Relaxed crystal structures

BaMnO(PO4) (C2/m), relaxed in r2SCAN+U:
{"group": "C2/m", "cell": {"a": 14.081, "b": 5.284, "c": 7.505, "beta": 122.87}, "sites": [["Ba", "4i", 0.1004, 0.5, 0.3578], ["Mn", "4i", 0.1132, 0, 0.0527], ["P", "4i", 0.304, 0.5, 0.284], ["O", "4g", 0, 0.2299, 0], ["O", "8j", 0.2299, 0.2599, 0.1971], ["O", "4i", 0.3969, 0.5, 0.2384], ["O", "4i", 0.3505, 0.5, 0.5235]]}

MnP2O7 (C2/m), relaxed in r2SCAN+U:
{"group": "I2/m", "cell": {"a": 8.097, "b": 7.983, "c": 9.224, "beta": 95.97}, "sites": [["Mn", "4g", 0, 0.1678, 0], ["P", "4i", 0.9181, 0, 0.2696], ["P", "4i", 0.2416, 0.5, 0.0394], ["O", "4i", 0.1362, 0, 0.0649], ["O", "8j", 0.9069, 0.1623, 0.1855], ["O", "8j", 0.16, 0.3404, 0.0738], ["O", "4i", 0.7738, 0, 0.3715], ["O", "4i", 0.0764, 0, 0.3829]]}

Ba2MnO3 (P-1), relaxed in r2SCAN+U:
{"group": "P-1", "cell": {"a": 5.876, "b": 6.542, "c": 7.275, "alpha": 69.73, "beta": 118.12, "gamma": 117.55}, "sites": [["Ba", "2i", 0.8083, 0.4574, 0.2018], ["Ba", "2i", 0.5636, 0.8185, 0.3352], ["Mn", "2i", 0.0956, 0.074, 0.1821], ["O", "2i", 0.3042, 1.1074, 0.0065], ["O", "2i", 0.2474, 0.3997, 0.2397], ["O", "2i", 0.1428, 0.8147, 0.432]]}

Ba3MnO4 (P-1), relaxed in r2SCAN+U:
{"group": "P-1", "cell": {"a": 5.667, "b": 6.597, "c": 9.042, "alpha": 89.94, "beta": 93.18, "gamma": 116.44}, "sites": [["Ba", "2i", 0.7151, 0.4919, 0.1397], ["Ba", "2i", 0.4265, 0.8999, 0.2548], ["Ba", "2i", 0.1464, 0.3066, 0.4507], ["Mn", "2i", 0.0086, 0.1137, 0.1206], ["O", "2i", 0.3074, 0.1044, 0.0119], ["O", "2i", 0.1578, 0.4495, 0.1657], ["O", "2i", 0.9419, 0.9026, 0.2957], ["O", "2i", 0.633, 0.297, 0.409]]}

Ba4MnO5 (P-1), relaxed in r2SCAN+U:
{"group": "P-1", "cell": {"a": 5.64, "b": 6.676, "c": 11.677, "alpha": 100.43, "beta": 78.58, "gamma": 116.03}, "sites": [["Ba", "2i", 0.664, 0.5152, 0.1137], ["Ba", "2i", 0.3343, 0.9311, 0.2028], ["Ba", "2i", 0.9959, 0.3715, 0.3481], ["Ba", "2i", 0.67, 0.7941, 0.4462], ["Mn", "2i", 0.9622, 0.1284, 0.0931], ["O", "2i", 0.3049, 0.1122, 0.0092], ["O", "2i", 0.096, 0.4667, 0.1278], ["O", "2i", 0.8409, 0.9498, 0.2358], ["O", "2i", 0.4952, 0.3634, 0.33], ["O", "2i", 0.1798, 0.7954, 0.436]]}

Ba5Mn2O7 (P-1), relaxed in r2SCAN+U:
{"group": "P-1", "cell": {"a": 5.698, "b": 6.607, "c": 8.515, "alpha": 66, "beta": 94.41, "gamma": 117.06}, "sites": [["Ba", "2i", 0.6658, 0.3942, 0.1701], ["Ba", "2i", 0.3302, 0.7063, 0.3069], ["Ba", "1b", 0, 0, 0.5], ["Mn", "2i", 0.9578, 0.0251, 0.1365], ["O", "2i", 0.3006, 0.0949, 0.021], ["O", "2i", 0.0983, 0.3377, 0.1804], ["O", "2i", 0.8296, 0.6854, 0.351], ["O", "1f", 0.5, 0, 0.5]]}

Ba4MnO5 (P-1), relaxed in r2SCAN+U:
{"group": "P-1", "cell": {"a": 5.705, "b": 7.079, "c": 11.074, "alpha": 104.27, "beta": 89.23, "gamma": 116.23}, "sites": [["Ba", "2i", 0.6649, 0.373, 0.2311], ["Ba", "2i", 0.6216, 0.2581, 0.8954], ["Ba", "2i", 0.0102, 0.0184, 0.3203], ["Ba", "2i", 0.3354, 0.6831, 0.4447], ["Mn", "2i", 0.0757, 0.213, 0.0435], ["O", "2i", 0.2764, 0.0413, 0.0455], ["O", "2i", 0.1441, 0.389, 0.225], ["O", "2i", 0.1861, 0.358, 0.9017], ["O", "2i", 0.5341, 0.0106, 0.3342], ["O", "2i", 0.8215, 0.6894, 0.4486]]}

Ba4MnO5 (Cmc21), relaxed in r2SCAN+U:
{"group": "Cmc2_1", "cell": {"a": 3.78, "b": 36.454, "c": 5.746}, "sites": [["Ba", "4a", 0, 0.5582, 0.5], ["Ba", "4a", 0, 0.1172, 0.0075], ["Ba", "4a", 0, 0.6684, 0.5064], ["Ba", "4a", 0, 0.2237, 0.0079], ["Mn", "4a", 0, 0.0295, 0.0079], ["O", "4a", 0, 0.0175, 0.3419], ["O", "4a", 0, 0.5606, 0.973], ["O", "4a", 0, 0.1164, 0.4672], ["O", "4a", 0, 0.6689, -0.0237], ["O", "4a", 0, 0.2235, 0.4718]]}
